Relaxed surfaces of TlMg13Te7Se7 (R3)

Miller indices refer to the conventional cell with roughly a = 11.6 Å, c = 43.1 Å. A slab's termination, or an adsorbate's site, needn't be the most stable one. Unless it was free, the lattice is the bulk crystal's, which may come from another functional.

A (10-11) slab (52 Mg, 28 Se, 28 Te and 4 Tl atoms), relaxed in r2SCAN with the first 62 atoms held:
112
Lattice="11.6183 0 0 -5.8091 14.9593 0 0 0 33.9383" pbc="T T F"
Se 3.342 1.892 11.466
Mg 0.859 2.75 11.69
Te 0 13.067 11.81
Mg -2.422 14.372 12.031
Se 2.499 9.48 12.135
Mg 0 10.297 12.447
Te 4.953 5.703 12.665
Se 7.488 2.198 12.798
Mg 2.535 6.935 12.758
Te 4.105 13.357 13.099
Mg 4.991 3.036 13.186
Mg 1.65 14.671 13.332
Se 6.656 9.812 13.525
Te 9.142 6.116 13.855
Mg 4.16 10.579 13.852
Mg 6.648 7.254 14.112
Se 0 2.526 14.235
Mg 9.084 3.401 14.517
Te -3.196 13.709 14.632
Tl 5.809 14.813 14.85
Se -0.827 10.129 14.957
Te 1.614 6.451 15.31
Mg -3.321 10.905 15.269
Mg -0.877 7.579 15.556
Se 4.132 2.828 15.689
Te 0.833 14.157 15.87
Mg 1.675 3.734 15.967
Mg 4.18 0.349 16.311
Se 3.297 10.458 16.337
Mg 0.824 11.43 16.595
Te 5.809 6.812 16.69
Mg 3.3 7.902 16.933
Se 8.266 3.131 17.006
Mg 5.809 4.081 17.319
Te 4.901 14.371 17.509
Mg 8.198 0.644 17.595
Se -4.144 10.787 17.766
Te -1.768 6.939 18.04
Mg 4.97 11.546 18.053
Mg 7.48 8.228 18.348
Se 0.789 3.496 18.439
Mg 9.909 4.31 18.725
Te -2.587 14.838 18.832
Se 0 11.971 18.945
Mg 0.771 1.027 19.05
Mg -2.5 12.081 19.425
Te 2.625 7.272 19.486
Tl 0 8.919 19.647
Se 5.029 3.783 19.837
Mg 2.528 4.628 20.106
Te 7.564 0.202 20.237
Mg 5.049 1.277 20.344
Se 4.137 11.415 20.544
Mg 1.676 12.401 20.815
Te 6.671 7.745 20.935
Mg 4.151 8.851 21.083
Se 9.151 4.148 21.272
Mg 6.668 5.006 21.495
Te 0 0.363 21.615
Mg 9.197 1.668 21.836
Se -3.31 11.736 21.94
Mg 5.809 12.553 22.253
Te -0.476 11.961 7.2
Se 2.852 0.877 7.349
Te 4.3 4.752 7.987
Mg -2.501 13.456 7.953
Se 1.794 8.51 8.09
Mg -0.283 9.732 8.71
Te 3.502 12.351 8.678
Se 6.801 1.062 8.827
Mg 2.154 6.193 8.808
Mg 4.52 2.084 8.902
Mg 1.02 13.482 9.08
Mg 1.377 0.675 9.253
Te 8.533 5.099 9.372
Se 5.859 8.824 9.468
Mg 3.434 9.751 9.628
Tl 5.949 6.166 9.821
Se 10.839 1.444 10.233
Mg 8.283 2.444 10.277
Te -4.078 12.913 10.263
Mg 4.811 13.807 10.467
Se -1.672 9.161 10.82
Mg 7.463 9.993 11.03
Te 0.847 5.447 11.09
Mg -1.702 6.576 11.222
Se 1.697 4.377 22.575
Mg -3.196 9.228 22.599
Te -0.745 8.028 22.748
Te 4.242 0.899 22.956
Mg -0.761 5.272 22.981
Se 0.667 12.028 23.066
Mg 1.709 1.851 23.323
Mg -1.678 13.15 23.433
Mg 3.625 5.701 23.563
Te 3.44 8.427 23.802
Se 5.924 4.795 23.962
Mg 0.956 9.688 24.15
Te 8.194 0.747 24.514
Se 4.887 12.352 24.706
Mg 7.898 6.106 24.877
Mg 5.383 9.908 25.005
Mg 2.178 12.877 24.969
Se -1.619 4.88 25.361
Mg 10.096 2.383 25.514
Te 7.846 8.873 25.479
Tl 5.445 2.02 25.632
Mg -4.827 13.874 25.575
Se -2.501 13.045 25.861
Te 1.014 1.581 26.023
Mg -1.643 10.765 26.172
Te 1.049 10.776 26.705

A (10-17) slab (52 Mg, 28 Se, 28 Te and 4 Tl atoms), relaxed in r2SCAN with the first 42 atoms held:
112
Lattice="11.6183 0 0 -5.8091 27.6354 0 0 0 24.7322" pbc="T T F"
Se -1.677 13.152 10.381
Mg 0 15.191 10.641
Te 0.862 20.339 10.588
Mg 2.535 22.514 10.71
Se 3.297 27.535 10.731
Mg 1.65 9.284 10.933
Te 0 7.073 10.998
Se 2.457 14.3 11.094
Mg 10.779 1.884 11.168
Mg -4.971 23.699 11.438
Se 1.666 1.146 11.505
Se 5.809 2.816 11.496
Mg 4.1 16.351 11.469
Te 4.953 21.579 11.519
Te 4.105 8.192 11.701
Mg 3.309 3.235 11.755
Se 6.598 15.574 11.845
Tl 5.809 10.461 11.901
Te -2.476 22.715 12.063
Mg -3.282 17.555 12.217
Mg -0.877 24.953 12.224
Mg 7.485 4.446 12.508
Te 8.422 9.528 12.531
Mg -1.629 11.847 12.579
Se -0.78 16.768 12.627
Mg 0.859 18.807 12.927
Te 1.614 23.983 12.851
Se 9.947 3.559 13.017
Mg 3.3 26.158 12.965
Te 0.833 10.722 13.085
Mg 2.389 12.966 13.274
Mg 0 5.574 13.413
Se 3.342 18.044 13.379
Te 5.809 25.217 13.567
Mg -4.138 27.391 13.731
Se 2.499 4.777 13.773
Mg 4.991 20.07 13.779
Mg 6.58 14.268 14.028
Te 4.901 12.036 14.088
Se 7.488 19.204 14.099
Mg 4.16 6.77 14.202
Te -1.768 26.265 14.429
Te 2.156 0.713 7.057
Se 4.983 8.491 7.373
Te 7.195 15.184 7.438
Te 6.67 1.738 7.505
Mg 4.053 2.455 7.784
Se -1.765 22.631 7.784
Se 9.18 9.613 8.125
Te 0.163 16.247 8.076
Mg 6.696 10.013 8.151
Mg -2.483 16.875 8.188
Mg -4.187 22.915 8.219
Se 2.31 23.875 8.548
Te 10.773 2.949 8.561
Mg 8.162 3.731 8.583
Tl 5.8 20.388 8.744
Mg -0.172 24.412 8.657
Se 1.642 10.672 8.793
Mg -0.783 11.3 8.906
Te 4.362 17.781 8.949
Mg 1.703 18.3 8.938
Mg 0.608 5.088 9.242
Se -5.135 25.039 9.239
Te 3.285 4.68 9.257
Mg 5 6.946 9.273
Mg 3.958 25.6 9.256
Mg -3.445 27.2 9.499
Mg 3.222 12.409 9.576
Se 5.782 11.991 9.655
Te -3.285 18.951 9.796
Mg 7.467 14.043 9.893
Mg -1.649 21.148 9.876
Mg 6.625 0.726 10.094
Te 7.506 5.935 10.077
Mg 9.191 8.114 10.146
Se -0.961 26.38 10.09
Tl 5.591 1.565 14.394
Se 6.565 5.867 14.417
Mg -2.401 21.073 14.387
Mg 8.221 7.79 14.642
Se -0.863 7.419 14.811
Te -2.501 13.209 14.827
Se 0.041 20.391 14.769
Te 8.339 0.304 15.026
Mg -0.724 15.531 14.985
Mg 3.46 16.306 15.228
Mg 1.727 22.27 15.233
Mg 5.993 23.076 15.375
Mg 0.952 25.753 15.365
Mg 10.154 2.705 15.493
Mg 0.949 9.201 15.534
Te 1.677 14.327 15.554
Se 4.118 21.486 15.707
Mg 2.696 3.21 15.787
Mg 5.21 9.834 15.848
Te 0.844 1.265 15.96
Se 3.311 8.266 16.046
Mg 7.712 17.529 16.007
Mg -1.662 24.035 16.175
Te 5.816 15.632 16.334
Mg -2.253 10.906 16.429
Se -3.428 22.349 16.384
Mg 6.916 4.653 16.65
Se 7.509 9.15 16.688
Se 0.693 23.893 16.969
Te 4.971 2.872 17.236
Te -1.554 17.025 17.161
Mg -1.558 7.485 17.256
Te 9.457 4.669 17.547
Se -0.39 9.757 17.656
Tl -0.628 19.928 17.716

A (02-21) slab (78 Mg, 42 Se, 42 Te and 6 Tl atoms), relaxed in r2SCAN with the first 72 atoms held:
168
Lattice="11.6183 0 0 -5.8091 29.3492 0 0 0 29.3087" pbc="T T F"
Te 8.434 6.443 11.41
Mg -0.839 10.951 11.488
Se 6.656 24.928 11.639
Mg 3.388 0.377 11.754
Te -0.908 13.795 11.919
Mg 1.675 18.385 11.91
Se 3.342 2.902 12.05
Tl 5.809 7.942 12.113
Te 1.614 21.165 12.198
Mg 4.16 25.543 12.203
Mg 8.198 14.928 12.412
Te 4.105 28.412 12.421
Mg 0.859 3.637 12.548
Se 5.809 11.053 12.471
Se -3.352 17.469 12.687
Mg -0.877 22.146 12.807
Te 0.862 6.406 12.935
Mg 3.309 10.997 12.96
Mg 7.46 0.224 13.08
Se -0.827 24.75 13.094
Te 3.222 13.794 13.322
Mg 5.809 18.259 13.3
Se 7.488 2.746 13.407
Mg 9.961 7.398 13.443
Te 5.809 21.044 13.62
Mg -3.321 25.377 13.648
Se -1.672 9.995 13.792
Mg 0.771 14.803 13.912
Te -3.196 28.232 13.984
Mg 4.991 3.406 14.053
Se 0.789 17.334 14.16
Mg 3.3 21.991 14.213
Mg 7.485 10.834 14.377
Te 4.953 6.093 14.453
Se 3.297 24.599 14.505
Tl 5.809 29.2 14.558
Mg -1.709 18.006 14.702
Te 7.564 13.629 14.755
Se 0 2.575 14.871
Te -1.768 20.713 14.935
Mg 2.535 7.224 14.953
Mg 0.824 25.428 15.073
Se 2.499 9.831 15.216
Mg 5.049 14.606 15.215
Te 0.833 28.241 15.3
Mg 9.084 3.305 15.429
Se 5.029 17.137 15.573
Te 9.142 6.086 15.712
Mg -4.138 21.825 15.655
Mg 0 10.497 15.783
Se -4.144 24.431 15.961
Te 0 13.32 16.107
Mg 2.528 17.844 16.11
Mg -1.629 29.178 16.101
Se 4.132 2.374 16.343
Mg 6.648 7.072 16.335
Te 2.625 20.543 16.408
Mg 4.97 25.05 16.485
Se 6.656 9.679 16.637
Mg -2.422 14.476 16.751
Mg 1.675 3.135 16.908
Te 4.901 27.895 16.917
Se -2.467 17.002 17.048
Tl 0 22.042 17.111
Te 1.614 5.915 17.196
Mg 4.16 10.293 17.201
Te 4.105 13.163 17.419
Mg 2.389 29.028 17.41
Mg 6.668 17.737 17.545
Se 0 25.153 17.469
Se 8.266 2.22 17.685
Mg -0.877 6.896 17.805
Te 7.805 8.229 6.597
Te 8.94 13.511 6.685
Mg 8.005 10.933 7.352
Se 5.775 25.286 7.544
Te 0.929 21.893 7.651
Se 2.552 3.655 7.858
Te 3.481 29.093 7.932
Mg 5.566 8.426 8.051
Mg 1.995 1.357 8.183
Mg 7.638 15.391 8.171
Te 0.099 7.183 8.341
Se 5.247 10.917 8.27
Se 7.577 17.898 8.468
Mg 3.855 26.393 8.513
Te 2.536 14.314 8.613
Mg -1.277 23.084 8.649
Mg 0.436 4.593 8.926
Tl -0.465 14.703 8.945
Se -1.647 25.489 8.887
Mg 9.142 7.908 9.04
Mg 7.104 0.786 9.116
Te 5.117 21.502 9.054
Se 6.682 3.219 9.187
Mg 3.064 11.75 9.277
Mg -4.158 25.753 9.256
Mg 5.491 18.852 9.533
Mg 0.129 20.275 9.631
Mg 2.671 22.568 9.717
Mg 4.32 3.947 9.787
Te 4.174 6.798 9.785
Se 9.022 10.425 9.753
Te -4.12 28.683 9.786
Se 0.009 17.825 10.047
Mg 10.766 0.454 10.133
Mg 6.779 11.548 10.233
Se 2.463 25.115 10.326
Te 6.48 14.286 10.378
Mg -2.475 18.358 10.423
Mg 1.641 7.768 10.53
Se 10.84 3.023 10.604
Te -2.432 21.345 10.567
Mg -0.044 25.82 10.815
Mg 3.872 15.111 10.909
Se 1.723 10.346 11.003
Te 0.022 28.648 11.033
Mg 8.266 3.724 11.106
Mg 6.537 22.352 11.217
Se 4.125 17.662 11.395
Mg -2.496 25.172 17.945
Se -0.845 9.499 18.013
Te 6.612 20.517 17.986
Mg 5.822 2.968 18.31
Mg 1.6 14.078 18.281
Te -2.609 27.946 18.346
Se 1.752 16.717 18.362
Te 5.665 5.768 18.612
Mg 8.281 10.123 18.617
Mg 4.057 21.503 18.633
Se 4.039 24.114 18.704
Te 8.307 12.929 18.897
Se 0.73 2.139 19.05
Mg -0.691 17.381 19.02
Mg -5.066 28.917 19.084
Se 3.315 9.268 19.431
Mg 3.11 6.574 19.492
Mg 1.018 10.385 19.506
Mg -3.123 21.805 19.528
Mg 1.574 24.895 19.471
Mg 9.87 2.976 19.69
Tl 5.67 13.769 19.781
Se 5.939 16.695 19.82
Mg 3.565 17.792 19.826
Te 1.762 27.779 19.886
Mg -0.678 28.998 19.954
Se -3.399 24.171 20.1
Mg 5.913 25.144 20.121
Te 10.004 5.751 20.193
Mg 7.539 6.803 20.258
Te -1.549 19.758 20.383
Se 4.975 2.036 20.514
Mg 2.665 3.029 20.541
Mg -1.404 13.752 20.631
Te 1.097 12.792 20.706
Mg -3.382 17.561 20.692
Se 7.45 9.234 20.835
Mg 5.182 10.28 20.932
Mg 0.846 21.252 20.915
Te 3.367 20.18 21
Se -1.429 16.143 21.171
Se 0.451 23.589 21.217
Te 5.952 27.552 21.403
Mg 3.691 29.071 21.416
Te 2.432 5.369 21.825
Se 9.442 2.091 21.969
Te 5.058 12.701 22.224
Tl -0.553 4.492 23.053
